Relaxed structures from a DFT study of B substituting for Si at the (111) twin boundary in MnP-type NiSi

They can include metastable forms and reference structures, such as a clean host or a free molecule. Learned potentials proposed many of the starting structures, and made any amorphous part.

A slab (BNi120Si119), relaxed in r2SCAN with the first 42 atoms held:
240
Lattice="10.3848 6.2326 0 -7.9396 6.2326 0 0 0 37.08" pbc="T T F"
Si -6.46 6.604 17.323
Si -0.352 6.603 17.323
Si 5.756 6.603 17.323
Ni -4.723 5.061 17.432
Ni 1.385 5.062 17.432
Ni 7.494 5.061 17.432
Si -2.501 4.282 17.643
Si 3.607 4.282 17.643
Si 1.776 10.515 17.643
Ni 2.162 2.571 17.686
Si -0.055 3.265 17.675
Ni 0.33 8.804 17.686
Ni 6.438 8.804 17.686
Si -1.886 9.498 17.675
Si 4.222 9.498 17.675
Si -4.05 7.264 17.844
Si 2.059 7.263 17.844
Si 8.167 7.263 17.844
Ni 0.085 1.333 18.978
Ni -0.811 5.036 18.977
Ni 5.298 5.035 18.977
Ni -1.746 7.565 18.978
Ni 4.362 7.565 18.978
Ni 3.466 11.268 18.977
Si -4.04 7.27 20.108
Si 2.068 7.269 20.108
Si 8.176 7.269 20.108
Ni 2.168 2.575 20.275
Si -0.048 3.268 20.272
Si -2.494 4.283 20.309
Si 3.614 4.283 20.309
Ni 0.337 8.808 20.275
Ni 6.445 8.808 20.275
Si -1.879 9.5 20.272
Si 4.229 9.5 20.272
Si 1.783 10.516 20.309
Ni -4.713 5.064 20.511
Ni 1.395 5.064 20.511
Ni 7.504 5.064 20.511
Si -6.449 6.605 20.629
Si -0.341 6.605 20.629
Si 5.767 6.605 20.629
Ni -0.962 1 6.497
Ni -2.793 7.233 6.497
Ni 3.315 7.233 6.497
Ni -1.703 4.899 6.86
Ni 4.405 4.899 6.86
Ni 2.574 11.132 6.86
Si -5.632 5.254 7.184
Si 0.476 5.254 7.184
Si 6.584 5.254 7.184
Si 0.715 1.933 7.528
Si -1.794 2.803 7.472
Si 4.314 2.803 7.472
Si -1.117 8.166 7.528
Si 4.992 8.166 7.528
Si 2.483 9.035 7.472
Ni -3.953 3.65 7.609
Ni 2.155 3.649 7.609
Ni 0.323 9.882 7.609
Ni -5.076 7.37 7.868
Ni 1.032 7.37 7.868
Ni 7.14 7.37 7.868
Si -3.358 5.818 8.052
Si 2.75 5.817 8.052
Si 8.858 5.817 8.052
Ni -7.155 6.217 8.806
Ni -1.046 6.217 8.805
Ni 5.062 6.217 8.805
Ni -0.142 3.713 8.914
Ni 5.966 3.713 8.914
Ni 4.135 9.945 8.914
Si -4.021 4.027 9.793
Si 2.087 4.027 9.793
Si 0.256 10.26 9.793
Ni -2.259 2.537 9.916
Ni 3.849 2.537 9.916
Ni 2.018 8.769 9.916
Si 0 1.758 10.109
Si -5.48 6.99 10.109
Si 0.628 6.99 10.11
Si 6.736 6.99 10.109
Si -1.831 7.991 10.109
Si 4.277 7.991 10.108
Ni -3.24 6.22 10.315
Ni 2.868 6.22 10.314
Ni 8.976 6.22 10.314
Si -1.517 4.673 10.48
Si 4.591 4.673 10.48
Si 2.76 10.906 10.48
Ni -5.394 4.996 11.281
Ni 0.714 4.996 11.281
Ni 6.822 4.996 11.281
Ni 1.689 2.501 11.529
Ni -0.142 8.734 11.529
Ni 5.966 8.734 11.529
Si -2.161 2.815 12.206
Si 3.947 2.815 12.206
Si 2.115 9.048 12.206
Ni -0.446 1.293 12.439
Ni -2.277 7.525 12.439
Ni 3.831 7.525 12.439
Si -3.677 5.759 12.603
Si 2.432 5.759 12.603
Si 8.54 5.759 12.603
Si -6.138 6.748 12.669
Si -0.03 6.748 12.669
Si 6.078 6.748 12.669
Ni -1.429 4.984 12.79
Ni 4.679 4.984 12.79
Ni 2.847 11.217 12.79
Si 0.279 3.453 13.023
Si -1.552 9.686 13.023
Si 4.556 9.686 13.023
Ni -3.561 3.759 13.736
Ni 2.547 3.759 13.736
Ni 0.715 9.992 13.736
Ni -4.411 7.508 13.989
Ni 1.697 7.508 13.989
Ni 7.805 7.508 13.989
Si -0.324 1.558 14.73
Si -2.155 7.79 14.73
Si 3.953 7.79 14.73
Ni -6.545 6.265 14.98
Ni -0.437 6.265 14.98
Ni 5.671 6.265 14.98
Si -1.846 4.519 15.084
Si 4.263 4.519 15.084
Si 2.431 10.751 15.084
Si -4.311 5.504 15.171
Si 1.798 5.504 15.171
Si 7.906 5.504 15.171
Ni 0.403 3.722 15.306
Ni -1.428 9.955 15.307
Ni 4.68 9.955 15.307
Si 2.115 2.201 15.479
Si 0.284 8.434 15.48
Si 6.392 8.434 15.48
Ni -1.718 2.548 16.219
Ni -3.549 8.78 16.219
Ni 2.559 8.78 16.219
Ni -2.574 6.267 16.495
Ni 3.534 6.267 16.494
Ni 9.642 6.267 16.495
Ni 3.55 6.271 21.446
Ni -2.561 6.269 21.454
Ni 9.655 6.269 21.452
Ni -1.71 2.553 21.734
Ni -3.538 8.783 21.738
Ni 2.57 8.783 21.733
Si 2.127 2.197 22.474
Si 0.296 8.432 22.477
Si 6.405 8.433 22.478
Ni 0.418 3.722 22.628
Ni -1.413 9.953 22.639
Ni 4.695 9.952 22.634
Si -4.299 5.505 22.774
Si 1.81 5.507 22.768
Si 7.918 5.503 22.773
Si -1.829 4.523 22.881
Si 4.281 4.527 22.866
Si 2.445 10.752 22.868
Ni -6.536 6.264 22.976
Ni -0.425 6.266 22.98
Ni 5.684 6.268 22.982
Si -0.311 1.562 23.211
Si -2.142 7.791 23.224
Si 3.964 7.79 23.215
Ni -4.399 7.504 23.963
Ni 1.711 7.506 23.963
Ni 7.821 7.503 23.96
Ni -3.551 3.762 24.215
Ni 2.563 3.762 24.198
Ni 0.728 9.99 24.212
Si 0.295 3.455 24.915
Si -1.527 9.684 24.932
Si 4.57 9.675 24.921
Ni -1.417 4.988 25.199
Ni 4.697 4.992 25.172
Ni 2.857 11.214 25.168
Si -3.656 5.758 25.346
Si 2.45 5.758 25.329
Si 8.556 5.755 25.346
Si -6.116 6.727 25.282
Si -0.007 6.745 25.295
Si 6.108 6.744 25.299
Ni -0.423 1.29 25.497
Ni -2.252 7.524 25.518
Ni 3.853 7.521 25.506
Si -2.145 2.818 25.717
Si 3.972 2.822 25.71
Si 2.133 9.049 25.731
Ni 1.717 2.49 26.404
Ni -0.119 8.726 26.444
Ni 5.979 8.726 26.434
Ni -5.359 4.963 26.658
Ni 0.745 4.97 26.653
Ni 6.849 4.982 26.673
Si -1.456 4.645 27.541
Si 4.611 4.684 27.485
Si 2.767 10.929 27.484
Ni -3.194 6.185 27.626
Ni 2.892 6.213 27.604
Ni 8.994 6.218 27.63
Si 0.001 1.747 27.801
Si -5.45 6.946 27.801
Si -1.789 7.948 27.844
Si 4.303 7.966 27.835
Si 0.629 6.939 27.884
Si 6.735 6.954 27.894
Ni -2.227 2.476 27.963
Ni 3.888 2.498 27.965
Ni 2.023 8.733 27.993
Si 2.165 4.057 28.131
Si -3.958 4.022 28.189
Si 0.322 10.295 28.182
Ni 5.992 3.712 28.965
Ni 4.138 9.957 28.955
Ni -0.099 3.605 29.137
Ni -7.173 6.284 29.241
Ni -1.086 6.186 29.27
Ni 5.023 6.199 29.269
B 1.064 1.987 29.721
Si -3.242 5.858 30.009
Si 2.869 5.856 29.987
Si 9.02 5.902 30.043
Ni -5.084 7.375 30.011
Ni 1.008 7.342 30.114
Ni 7.144 7.403 30.124
Si -1.954 2.995 30.268
Ni 2.175 3.553 30.271
Ni 0.353 9.847 30.339
Si 4.341 2.751 30.379
Ni -4.064 3.662 30.379
Si -1.22 8.2 30.399
Si 4.841 8.194 30.397
Si 2.478 9.001 30.356
Si 6.726 5.231 30.583
Si -5.592 5.278 30.589
Si 0.617 5.201 30.652
